Relaxed surfaces of Ag (C2/m)

Miller indices refer to the conventional cell with roughly a = 46.4 Å, b = 2.9 Å, c = 9.8 Å, beta = 91.5°. A slab's termination, or an adsorbate's site, needn't be the most stable one. Unless it was free, the lattice is the bulk crystal's, which may come from another functional.

A (403) slab (Ag144), relaxed in PBEsol with the first 50 atoms held:
144
Lattice="2.8587 0 0 1.4294 72.8128 0 0 0 26.8638" pbc="T T F"
Ag 2.859 43.826 11.2
Ag 1.429 46.326 11.266
Ag 2.859 48.813 11.344
Ag 1.429 55.815 11.578
Ag 2.859 58.348 11.664
Ag 1.429 60.843 11.74
Ag 2.859 63.335 11.821
Ag 1.429 65.818 11.908
Ag 2.859 68.311 11.989
Ag 1.429 70.806 12.064
Ag 1.429 0.526 12.151
Ag 2.859 7.527 12.385
Ag 1.429 10.015 12.462
Ag 2.859 12.515 12.529
Ag 1.429 15.013 12.609
Ag 2.859 17.507 12.684
Ag 1.429 19.984 12.774
Ag 2.859 22.465 12.85
Ag 1.429 24.931 12.933
Ag 2.859 27.36 13.014
Ag 1.429 29.749 13.156
Ag 2.859 32.138 13.189
Ag 1.429 34.597 13.23
Ag 2.859 37.062 13.319
Ag 1.429 39.551 13.393
Ag 2.859 42.036 13.471
Ag 1.429 44.525 13.545
Ag 2.859 46.99 13.634
Ag 1.429 49.448 13.675
Ag 2.859 51.837 13.708
Ag 1.429 54.227 13.85
Ag 2.859 56.656 13.931
Ag 1.429 59.122 14.013
Ag 2.859 61.602 14.09
Ag 1.429 64.08 14.18
Ag 2.859 66.573 14.255
Ag 1.429 69.071 14.335
Ag 2.859 71.572 14.402
Ag 2.859 1.246 14.479
Ag 1.429 8.248 14.713
Ag 2.859 10.781 14.8
Ag 1.429 13.276 14.875
Ag 2.859 15.768 14.956
Ag 1.429 18.251 15.043
Ag 2.859 20.744 15.124
Ag 1.429 23.239 15.2
Ag 2.859 25.771 15.286
Ag 1.429 32.773 15.52
Ag 2.859 35.261 15.598
Ag 1.429 37.761 15.664
Ag 1.429 64.438 7.268
Ag 2.859 66.865 7.275
Ag 1.429 69.311 7.36
Ag 2.859 71.77 7.45
Ag 2.859 1.413 7.552
Ag 1.429 3.844 7.726
Ag 2.859 6.251 7.699
Ag 1.429 8.678 7.72
Ag 2.859 11.117 7.799
Ag 1.429 13.555 7.888
Ag 2.859 16 7.961
Ag 1.429 18.451 8.046
Ag 2.859 20.902 8.122
Ag 1.429 23.328 8.28
Ag 2.859 30.812 8.541
Ag 1.429 33.234 8.497
Ag 2.859 35.673 8.586
Ag 1.429 38.122 8.667
Ag 2.859 40.575 8.753
Ag 1.429 43.034 8.839
Ag 2.859 45.483 8.894
Ag 1.429 47.924 9.061
Ag 2.859 55.355 9.249
Ag 1.429 57.724 9.302
Ag 2.859 60.133 9.381
Ag 1.429 62.57 9.401
Ag 2.859 65.056 9.57
Ag 1.429 67.559 9.64
Ag 2.859 70.043 9.716
Ag 1.429 72.528 9.818
Ag 1.429 2.17 9.974
Ag 1.429 6.925 10.061
Ag 2.859 9.359 10.089
Ag 2.859 4.556 10.152
Ag 1.429 11.804 10.177
Ag 2.859 14.27 10.252
Ag 1.429 16.739 10.329
Ag 2.859 19.218 10.408
Ag 1.429 21.691 10.513
Ag 2.859 24.197 10.539
Ag 1.429 26.604 10.592
Ag 2.859 29.007 10.692
Ag 1.429 31.455 10.843
Ag 2.859 33.917 10.872
Ag 1.429 36.378 10.952
Ag 2.859 38.845 11.037
Ag 1.429 41.327 11.116
Ag 2.859 40.259 15.748
Ag 1.429 42.741 15.827
Ag 2.859 45.209 15.912
Ag 1.429 47.67 15.992
Ag 2.859 50.132 16.021
Ag 1.429 52.58 16.172
Ag 2.859 54.983 16.271
Ag 1.429 57.389 16.325
Ag 2.859 59.896 16.351
Ag 1.429 62.369 16.456
Ag 2.859 64.847 16.535
Ag 1.429 67.317 16.612
Ag 2.859 4.218 16.712
Ag 2.859 69.782 16.687
Ag 1.429 1.849 16.803
Ag 1.429 72.227 16.775
Ag 1.429 6.604 16.89
Ag 2.859 9.058 17.046
Ag 1.429 11.544 17.148
Ag 2.859 14.027 17.224
Ag 1.429 16.531 17.294
Ag 2.859 19.017 17.463
Ag 1.429 21.454 17.483
Ag 2.859 23.862 17.562
Ag 1.429 26.232 17.615
Ag 2.859 33.663 17.803
Ag 1.429 36.103 17.969
Ag 2.859 38.553 18.025
Ag 1.429 41.011 18.111
Ag 2.859 43.465 18.197
Ag 1.429 45.913 18.278
Ag 1.429 50.774 18.323
Ag 2.859 48.353 18.367
Ag 2.859 58.259 18.583
Ag 1.429 60.685 18.742
Ag 2.859 63.136 18.818
Ag 1.429 65.586 18.902
Ag 2.859 68.031 18.976
Ag 1.429 0.095 19.143
Ag 1.429 4.93 19.138
Ag 1.429 70.47 19.065
Ag 2.859 2.522 19.165
Ag 2.859 7.361 19.311
Ag 1.429 9.816 19.414
Ag 2.859 12.275 19.504
Ag 1.429 14.721 19.588
Ag 2.859 17.149 19.596

A (20-1) slab (Ag72), relaxed in PBEsol:
72
Lattice="2.8587 0 0 1.4294 24.94 0 0 0 33.7576" pbc="T T F"
Ag 1.429 17.052 7.277
Ag 1.429 14.307 7.864
Ag 1.429 11.577 8.516
Ag 2.859 18.936 8.815
Ag 2.859 1.41 9.021
Ag 1.429 8.834 9.164
Ag 2.859 16.174 9.505
Ag 1.429 6.074 9.804
Ag 2.859 13.432 10.15
Ag 1.429 3.32 10.424
Ag 1.429 20.777 10.377
Ag 2.859 10.685 10.799
Ag 1.429 0.403 11.167
Ag 1.429 18.051 11.156
Ag 2.859 7.913 11.433
Ag 1.429 15.32 11.816
Ag 2.859 22.637 11.904
Ag 2.859 5.125 12.073
Ag 1.429 12.56 12.472
Ag 2.859 2.351 12.753
Ag 2.859 19.912 12.757
Ag 1.429 9.774 13.1
Ag 2.859 17.24 13.501
Ag 1.429 24.513 13.477
Ag 1.429 6.999 13.736
Ag 2.859 14.454 14.124
Ag 1.429 21.741 14.292
Ag 1.429 4.228 14.389
Ag 2.859 11.644 14.759
Ag 1.429 1.457 15.069
Ag 2.859 8.86 15.402
Ag 1.429 16.338 15.757
Ag 2.859 23.594 15.792
Ag 2.859 6.09 16.047
Ag 1.429 13.491 16.394
Ag 2.859 3.321 16.699
Ag 1.429 10.704 17.059
Ag 2.859 0.535 17.364
Ag 1.429 7.935 17.711
Ag 2.859 15.371 17.966
Ag 1.429 22.628 18.001
Ag 1.429 5.166 18.356
Ag 2.859 12.569 18.689
Ag 1.429 2.382 18.998
Ag 2.859 9.797 19.369
Ag 1.429 17.224 19.466
Ag 2.859 24.511 19.633
Ag 2.859 7.027 20.022
Ag 1.429 14.452 20.28
Ag 2.859 21.725 20.256
Ag 2.859 4.252 20.657
Ag 1.429 11.674 21.005
Ag 2.859 19.054 21.001
Ag 2.859 1.465 21.286
Ag 1.429 8.901 21.685
Ag 2.859 16.328 21.854
Ag 1.429 23.646 21.942
Ag 1.429 6.112 22.325
Ag 2.859 13.623 22.59
Ag 1.429 20.915 22.602
Ag 1.429 3.34 22.958
Ag 2.859 10.705 23.334
Ag 1.429 18.188 23.381
Ag 1.429 0.593 23.607
Ag 2.859 7.951 23.954
Ag 2.859 22.791 24.252
Ag 2.859 5.191 24.594
Ag 1.429 12.616 24.736
Ag 2.859 20.029 24.942
Ag 2.859 2.448 25.241
Ag 1.429 24.658 25.893
Ag 1.429 21.913 26.481

A (112) slab (Ag180), relaxed in PBEsol with the first 88 atoms held:
180
Lattice="11.3895 0 0 0.1649 23.2288 0 0 0 28.7266" pbc="T T F"
Ag 5.763 19.165 11.638
Ag 2.886 19.27 11.628
Ag 11.45 19.266 11.641
Ag 1.447 7.43 11.652
Ag 7.152 7.431 11.658
Ag 10.003 7.401 11.658
Ag 4.299 7.459 11.656
Ag 8.645 19.178 11.659
Ag 2.819 2.725 12.134
Ag 7.165 14.444 12.137
Ag 1.461 14.502 12.135
Ag 4.311 14.472 12.135
Ag 10.016 14.473 12.141
Ag 8.577 2.633 12.165
Ag 11.402 2.637 12.152
Ag 5.7 2.738 12.154
Ag 2.871 9.737 12.635
Ag 5.728 9.726 12.64
Ag 8.578 9.702 12.64
Ag 11.419 9.724 12.638
Ag 4.355 21.399 12.626
Ag 7.286 21.387 12.674
Ag 9.982 4.929 13.136
Ag 1.436 4.998 13.139
Ag 4.281 5.008 13.138
Ag 7.138 4.966 13.14
Ag 5.747 16.729 13.122
Ag 8.592 16.74 13.121
Ag 2.891 16.771 13.119
Ag 11.436 16.809 13.124
Ag 5.673 0.338 13.634
Ag 2.742 0.351 13.586
Ag 1.451 12.035 13.62
Ag 4.301 12.011 13.62
Ag 7.157 12 13.625
Ag 9.999 12.013 13.622
Ag 8.568 7.235 14.125
Ag 2.863 7.293 14.123
Ag 5.717 7.265 14.125
Ag 11.401 7.264 14.119
Ag 4.328 18.999 14.105
Ag 7.21 19.013 14.126
Ag 1.451 19.104 14.095
Ag 10.015 19.1 14.108
Ag 7.142 2.468 14.631
Ag 9.967 2.471 14.619
Ag 1.384 2.559 14.601
Ag 4.265 2.572 14.621
Ag 2.876 14.306 14.602
Ag 5.73 14.279 14.603
Ag 8.581 14.307 14.608
Ag 11.415 14.336 14.602
Ag 7.142 9.537 15.107
Ag 1.436 9.571 15.102
Ag 4.293 9.56 15.107
Ag 9.984 9.558 15.105
Ag 2.92 21.233 15.093
Ag 5.851 21.221 15.14
Ag 2.846 4.842 15.605
Ag 5.702 4.8 15.607
Ag 8.547 4.763 15.603
Ag 11.39 4.832 15.605
Ag 1.456 16.606 15.586
Ag 4.312 16.564 15.589
Ag 7.157 16.574 15.588
Ag 10.001 16.643 15.59
Ag 1.307 0.185 16.053
Ag 4.238 0.173 16.101
Ag 2.866 11.845 16.087
Ag 5.722 11.834 16.091
Ag 8.564 11.848 16.089
Ag 11.405 11.869 16.087
Ag 1.428 7.127 16.59
Ag 4.282 7.099 16.592
Ag 7.132 7.07 16.592
Ag 9.966 7.099 16.586
Ag 2.893 18.833 16.572
Ag 5.775 18.847 16.593
Ag 8.58 18.934 16.574
Ag 11.406 18.938 16.562
Ag 5.707 2.302 17.098
Ag 8.532 2.306 17.086
Ag 2.83 2.407 17.088
Ag 11.338 2.393 17.067
Ag 1.441 14.141 17.069
Ag 4.295 14.113 17.07
Ag 7.146 14.142 17.075
Ag 9.98 14.17 17.069
Ag 5.712 3.136 7.345
Ag 2.858 3.168 7.347
Ag 8.576 3.101 7.382
Ag 11.407 3.146 7.389
Ag 1.445 5.382 8.227
Ag 4.301 5.402 8.211
Ag 7.146 5.396 8.217
Ag 9.981 5.38 8.231
Ag 5.699 0.693 8.765
Ag 8.518 0.661 8.831
Ag 1.467 12.417 8.8
Ag 4.309 12.422 8.803
Ag 7.162 12.402 8.808
Ag 10.011 12.397 8.803
Ag 2.872 7.625 9.18
Ag 5.722 7.635 9.182
Ag 8.574 7.62 9.188
Ag 11.42 7.604 9.192
Ag 1.446 2.813 9.73
Ag 4.252 2.886 9.697
Ag 7.139 2.916 9.733
Ag 2.887 14.699 9.683
Ag 5.74 14.68 9.686
Ag 8.597 14.673 9.684
Ag 11.437 14.688 9.679
Ag 10.012 2.804 9.756
Ag 1.452 9.889 10.101
Ag 4.296 9.896 10.099
Ag 7.154 9.884 10.106
Ag 10.002 9.873 10.107
Ag 5.835 21.549 10.235
Ag 8.641 21.51 10.247
Ag 10.03 16.942 10.647
Ag 11.413 5.113 10.684
Ag 2.87 5.173 10.675
Ag 5.711 5.182 10.68
Ag 8.568 5.151 10.691
Ag 4.316 16.949 10.655
Ag 7.178 16.916 10.656
Ag 1.474 16.979 10.654
Ag 4.158 0.5 11.123
Ag 7.123 0.497 11.22
Ag 5.73 12.142 11.172
Ag 8.588 12.138 11.175
Ag 2.879 12.164 11.172
Ag 11.429 12.155 11.172
Ag 1.47 21.075 17.507
Ag 2.863 9.429 17.555
Ag 5.714 9.408 17.555
Ag 8.554 9.416 17.555
Ag 11.395 9.433 17.552
Ag 4.435 21.072 17.604
Ag 2.882 16.389 18.047
Ag 11.415 16.421 18.036
Ag 8.569 16.458 18.042
Ag 4.277 4.623 18.072
Ag 7.119 4.593 18.073
Ag 9.953 4.629 18.079
Ag 1.416 4.656 18.07
Ag 5.723 16.399 18.051
Ag 2.758 0.022 18.491
Ag 11.342 0.061 18.48
Ag 1.439 11.687 18.621
Ag 4.297 11.675 18.628
Ag 7.142 11.683 18.626
Ag 9.98 11.699 18.619
Ag 2.853 6.892 19.041
Ag 5.706 6.872 19.044
Ag 8.545 6.883 19.047
Ag 11.386 6.899 19.043
Ag 1.454 18.655 18.994
Ag 4.341 18.686 19.03
Ag 7.147 18.758 18.997
Ag 9.971 18.768 18.971
Ag 2.871 13.936 19.544
Ag 5.721 13.947 19.547
Ag 8.563 13.967 19.534
Ag 11.409 13.951 19.539
Ag 4.284 9.149 19.924
Ag 1.431 9.169 19.919
Ag 7.126 9.154 19.926
Ag 9.971 9.175 19.923
Ag 11.465 20.91 19.895
Ag 2.894 20.879 19.961
Ag 1.448 16.175 20.509
Ag 4.292 16.17 20.516
Ag 7.148 16.189 20.499
Ag 10.002 16.191 20.496
Ag 8.576 18.425 21.338
Ag 11.407 18.471 21.345
Ag 2.881 18.436 21.382
Ag 5.735 18.404 21.38

A (101) slab (Ag108), relaxed in PBEsol with the first 50 atoms held:
108
Lattice="2.8587 0 0 0 47.6702 0 0 0 29.5091" pbc="T T F"
Ag 0 26.4 11.551
Ag 1.429 28.775 11.849
Ag 1.429 7.218 11.989
Ag 0 31.157 12.04
Ag 0 9.739 12.242
Ag 1.429 33.607 12.242
Ag 1.429 12.224 12.482
Ag 0 36.061 12.493
Ag 0 14.706 12.726
Ag 1.429 38.539 12.731
Ag 1.429 17.178 12.977
Ag 0 41.014 12.972
Ag 0 19.66 13.221
Ag 1.429 43.493 13.209
Ag 1.429 22.144 13.461
Ag 0 45.947 13.46
Ag 1.429 0.727 13.663
Ag 0 24.666 13.714
Ag 0 3.108 13.854
Ag 1.429 5.484 14.152
Ag 0 7.902 14.393
Ag 1.429 31.637 14.408
Ag 1.429 10.357 14.637
Ag 0 34.114 14.649
Ag 0 12.828 14.877
Ag 1.429 36.604 14.879
Ag 1.429 15.294 15.129
Ag 0 39.092 15.124
Ag 0 17.777 15.368
Ag 1.429 41.575 15.363
Ag 1.429 20.264 15.612
Ag 0 44.041 15.615
Ag 0 22.755 15.843
Ag 1.429 46.511 15.855
Ag 0 1.296 16.099
Ag 1.429 25.232 16.084
Ag 1.429 3.714 16.34
Ag 0 6.09 16.638
Ag 1.429 8.471 16.829
Ag 0 32.203 16.778
Ag 0 10.922 17.032
Ag 1.429 34.724 17.031
Ag 1.429 13.375 17.283
Ag 0 37.209 17.271
Ag 0 15.854 17.52
Ag 1.429 39.691 17.515
Ag 1.429 18.329 17.761
Ag 0 42.163 17.766
Ag 0 20.808 17.999
Ag 1.429 44.644 18.01
Ag 0 30.112 7.321
Ag 1.429 32.531 7.436
Ag 0 34.961 7.675
Ag 1.429 37.396 7.909
Ag 0 39.832 8.158
Ag 1.429 16.062 8.254
Ag 0 18.478 8.418
Ag 1.429 42.27 8.402
Ag 0 44.702 8.643
Ag 1.429 20.902 8.66
Ag 0 23.33 8.9
Ag 1.429 47.112 8.984
Ag 1.429 25.749 9.106
Ag 0 28.158 9.339
Ag 0 6.899 9.637
Ag 1.429 30.6 9.656
Ag 1.429 9.26 9.846
Ag 0 33.062 9.843
Ag 0 11.658 10.08
Ag 1.429 35.514 10.08
Ag 1.429 14.081 10.264
Ag 0 37.961 10.326
Ag 0 16.549 10.592
Ag 1.429 40.42 10.566
Ag 1.429 19.037 10.826
Ag 0 42.882 10.812
Ag 0 21.504 11.064
Ag 1.429 45.346 11.075
Ag 0 0.191 11.302
Ag 1.429 23.973 11.321
Ag 0 47.102 18.242
Ag 1.429 23.238 18.253
Ag 0 25.662 18.443
Ag 1.429 1.948 18.475
Ag 1.429 28.03 18.489
Ag 0 30.404 18.829
Ag 0 9.148 19.156
Ag 1.429 32.849 19.158
Ag 0 35.324 19.426
Ag 1.429 11.563 19.465
Ag 0 14.009 19.685
Ag 1.429 37.8 19.664
Ag 1.429 16.454 19.926
Ag 0 40.297 19.897
Ag 0 18.896 20.16
Ag 1.429 42.764 20.23
Ag 1.429 21.325 20.415
Ag 0 45.186 20.417
Ag 1.429 47.585 20.638
Ag 0 23.755 20.657
Ag 0 2.277 20.825
Ag 1.429 26.177 20.838
Ag 0 28.58 20.949
Ag 1.429 30.995 21.288
Ag 0 33.442 21.566
Ag 1.429 35.9 21.823
Ag 0 38.337 22.063
Ag 1.429 40.768 22.233

A (201) slab (Ag144), relaxed in PBEsol with the first 76 atoms held:
144
Lattice="2.8587 0 0 0 50.8795 0 0 0 32.3482" pbc="T T F"
Ag 1.429 4.022 11.657
Ag 0 29.462 11.657
Ag 0 1.577 11.919
Ag 1.429 27.017 11.919
Ag 0 24.56 12.134
Ag 1.429 50 12.134
Ag 1.429 22.081 12.368
Ag 0 47.521 12.368
Ag 0 19.605 12.597
Ag 1.429 45.045 12.597
Ag 1.429 17.126 12.83
Ag 0 42.566 12.83
Ag 0 14.669 13.046
Ag 1.429 40.109 13.046
Ag 1.429 12.224 13.308
Ag 0 37.664 13.308
Ag 0 9.849 13.569
Ag 1.429 35.289 13.569
Ag 1.429 7.46 13.723
Ag 0 32.9 13.723
Ag 0 5.04 13.942
Ag 1.429 30.48 13.942
Ag 1.429 2.583 14.164
Ag 0 28.022 14.164
Ag 0 0.111 14.394
Ag 1.429 25.551 14.394
Ag 0 23.082 14.611
Ag 1.429 48.521 14.611
Ag 1.429 20.598 14.843
Ag 0 46.038 14.843
Ag 0 18.109 15.072
Ag 1.429 43.549 15.072
Ag 1.429 15.62 15.314
Ag 0 41.059 15.314
Ag 0 13.141 15.543
Ag 1.429 38.581 15.543
Ag 1.429 6.164 16.174
Ag 0 31.604 16.174
Ag 0 3.64 16.4
Ag 1.429 29.08 16.4
Ag 1.429 1.155 16.633
Ag 0 26.595 16.633
Ag 1.429 24.111 16.86
Ag 0 49.551 16.86
Ag 0 21.636 17.079
Ag 1.429 47.076 17.079
Ag 1.429 19.153 17.306
Ag 0 44.593 17.306
Ag 0 16.668 17.539
Ag 1.429 42.107 17.539
Ag 1.429 14.144 17.765
Ag 0 39.583 17.765
Ag 0 7.166 18.396
Ag 1.429 32.606 18.396
Ag 1.429 4.688 18.625
Ag 0 30.128 18.625
Ag 0 2.199 18.868
Ag 1.429 27.639 18.868
Ag 0 25.15 19.096
Ag 1.429 50.589 19.096
Ag 1.429 22.666 19.328
Ag 0 48.106 19.328
Ag 0 20.197 19.545
Ag 1.429 45.636 19.545
Ag 1.429 17.725 19.775
Ag 0 43.165 19.775
Ag 0 15.268 19.997
Ag 1.429 40.708 19.997
Ag 1.429 12.848 20.216
Ag 0 38.287 20.216
Ag 0 10.459 20.37
Ag 1.429 35.898 20.37
Ag 1.429 8.084 20.631
Ag 0 33.523 20.631
Ag 0 5.639 20.893
Ag 1.429 31.079 20.893
Ag 0 27.314 7.298
Ag 1.429 24.884 7.415
Ag 0 50.288 7.485
Ag 0 22.453 7.637
Ag 1.429 47.871 7.644
Ag 1.429 20.017 7.868
Ag 0 45.443 7.875
Ag 0 17.579 8.08
Ag 1.429 43.008 8.085
Ag 1.429 15.144 8.3
Ag 0 40.573 8.309
Ag 0 12.715 8.517
Ag 1.429 38.144 8.52
Ag 1.429 10.321 8.86
Ag 0 35.75 8.86
Ag 1.429 28.483 9.438
Ag 0 2.993 9.487
Ag 1.429 0.58 9.607
Ag 0 25.974 9.687
Ag 1.429 23.507 9.892
Ag 0 48.962 9.913
Ag 0 21.044 10.119
Ag 1.429 46.488 10.122
Ag 1.429 18.585 10.35
Ag 0 44.024 10.352
Ag 0 16.136 10.564
Ag 1.429 41.573 10.567
Ag 1.429 13.69 10.791
Ag 0 39.124 10.792
Ag 0 11.249 11.065
Ag 1.429 36.682 11.064
Ag 1.429 8.802 11.221
Ag 0 34.239 11.224
Ag 0 6.41 11.405
Ag 1.429 31.845 11.402
Ag 1.429 3.197 21.115
Ag 0 28.64 21.115
Ag 0 0.734 21.34
Ag 1.429 26.182 21.342
Ag 0 23.719 21.571
Ag 1.429 49.149 21.571
Ag 1.429 21.252 21.796
Ag 0 46.679 21.796
Ag 0 18.782 21.999
Ag 1.429 44.204 21.998
Ag 1.429 16.284 22.289
Ag 0 41.695 22.291
Ag 0 13.88 22.513
Ag 1.429 39.283 22.521
Ag 1.429 11.467 22.672
Ag 0 36.865 22.672
Ag 0 8.979 22.901
Ag 1.429 34.46 22.913
Ag 1.429 6.571 23.173
Ag 0 32.045 23.158
Ag 0 4.155 23.392
Ag 1.429 29.619 23.388
Ag 1.429 1.723 23.596
Ag 0 27.183 23.601
Ag 1.429 24.746 23.826
Ag 0 50.168 23.827
Ag 0 22.303 24.045
Ag 1.429 47.728 24.044
Ag 1.429 19.872 24.269
Ag 0 45.292 24.263
Ag 0 17.448 24.417
Ag 1.429 42.865 24.411
Ag 1.429 10.035 24.998

A (51-1) slab (Ag144), relaxed in PBEsol:
144
Lattice="10.2569 0 0 -2.6056 24.1215 0 0 0 25.791" pbc="T T F"
Ag 5.987 17.352 7.445
Ag 4.402 15.034 7.557
Ag 2.829 12.695 7.744
Ag 1.249 10.344 7.923
Ag 3.263 17.583 7.998
Ag -0.328 7.98 8.099
Ag 1.659 15.232 8.13
Ag 8.366 5.6 8.282
Ag 0.079 12.883 8.316
Ag 6.802 3.205 8.519
Ag 8.761 10.514 8.493
Ag 2.146 20.096 8.528
Ag 0.518 17.784 8.612
Ag 7.192 8.128 8.677
Ag 5.231 0.864 8.79
Ag -1.078 15.452 8.77
Ag 5.63 5.748 8.876
Ag 7.606 13.058 8.942
Ag 1.117 22.657 8.999
Ag 4.055 3.393 9.094
Ag 6.029 10.67 9.118
Ag -0.56 20.346 9.149
Ag 2.503 1.053 9.316
Ag 4.459 8.29 9.316
Ag 8.021 18.038 9.269
Ag 6.464 15.593 9.442
Ag 2.889 5.93 9.502
Ag 4.883 13.195 9.595
Ag -1.65 22.881 9.57
Ag 1.309 3.579 9.688
Ag 3.304 10.824 9.78
Ag 9.978 1.238 9.92
Ag 1.723 8.464 9.949
Ag 5.251 18.248 9.93
Ag 0.148 6.106 10.133
Ag 3.683 15.778 10.146
Ag 8.832 3.743 10.333
Ag 2.092 13.413 10.329
Ag 0.507 11.055 10.509
Ag 7.257 1.359 10.624
Ag 2.52 18.352 10.604
Ag 9.185 8.689 10.689
Ag 0.895 15.979 10.775
Ag 7.612 6.298 10.876
Ag -0.702 13.631 10.952
Ag 6.03 3.898 11.096
Ag 7.975 11.263 11.135
Ag 1.48 20.894 11.132
Ag 4.486 1.513 11.348
Ag 6.404 8.873 11.316
Ag -0.276 18.543 11.269
Ag 4.833 6.476 11.515
Ag 8.385 16.203 11.452
Ag 6.795 13.841 11.624
Ag 0.295 23.378 11.571
Ag 3.242 4.112 11.715
Ag -1.421 21.093 11.699
Ag 5.224 11.44 11.81
Ag 1.668 1.775 11.915
Ag 7.189 18.851 11.872
Ag 3.647 9.051 11.996
Ag 5.638 16.441 12.095
Ag 7.589 23.575 12.075
Ag 2.065 6.694 12.17
Ag 4.063 14.008 12.297
Ag 0.474 4.343 12.36
Ag 2.485 11.621 12.48
Ag 4.426 19.026 12.508
Ag 9.123 1.972 12.556
Ag 0.897 9.257 12.66
Ag -0.687 6.897 12.843
Ag 2.855 16.561 12.755
Ag 1.269 14.18 12.948
Ag 7.983 4.517 13.036
Ag -0.316 11.821 13.131
Ag 1.715 19.106 13.235
Ag 6.413 2.052 13.283
Ag 8.354 9.456 13.311
Ag 0.107 16.735 13.431
Ag 6.775 7.07 13.494
Ag -1.484 14.384 13.621
Ag 5.2 4.637 13.696
Ag 0.643 21.624 13.716
Ag 7.191 12.027 13.795
Ag 3.649 2.227 13.919
Ag -1.086 19.303 13.876
Ag 5.614 9.638 13.981
Ag 7.596 16.966 14.076
Ag -0.603 24.106 14.092
Ag 4.043 7.237 14.167
Ag -2.319 21.821 14.22
Ag 2.454 4.875 14.339
Ag 6.005 14.601 14.276
Ag 6.353 19.564 14.443
Ag 0.857 2.535 14.522
Ag 4.434 12.205 14.475
Ag 9.358 0.184 14.659
Ag 2.863 9.815 14.656
Ag 4.809 17.18 14.695
Ag 1.284 7.447 14.839
Ag 3.226 14.78 14.915
Ag -0.313 5.099 15.016
Ag 1.653 12.389 15.102
Ag 8.318 2.726 15.187
Ag 3.581 19.719 15.167
Ag 0.075 10.023 15.282
Ag 8.746 7.665 15.462
Ag 2.006 17.335 15.458
Ag 7.156 5.299 15.645
Ag 0.434 14.971 15.658
Ag -1.142 12.614 15.842
Ag 5.587 2.83 15.861
Ag 0.86 19.839 15.871
Ag 7.534 10.254 16.011
Ag -0.728 17.498 16.103
Ag 5.955 7.882 16.196
Ag -0.374 22.318 16.22
Ag 4.374 5.485 16.349
Ag 7.95 15.148 16.289
Ag 2.817 3.04 16.522
Ag 6.379 12.788 16.475
Ag -1.922 20.025 16.475
Ag 1.141 0.732 16.642
Ag 4.809 10.408 16.673
Ag 6.783 17.685 16.697
Ag 3.233 8.019 16.849
Ag 7.116 22.542 16.792
Ag 5.208 15.329 16.915
Ag 1.66 5.626 17.021
Ag 5.607 20.214 17.001
Ag 3.646 12.95 17.114
Ag 0.064 3.293 17.179
Ag 8.693 0.982 17.263
Ag 2.077 10.564 17.298
Ag 4.037 17.873 17.272
Ag 0.502 8.195 17.475
Ag 2.472 15.478 17.509
Ag 9.179 5.845 17.661
Ag 0.909 13.098 17.692
Ag 7.576 3.494 17.793
Ag -0.668 10.734 17.868
Ag 8.01 8.383 18.047
Ag 6.436 6.044 18.234
Ag 4.852 3.726 18.346
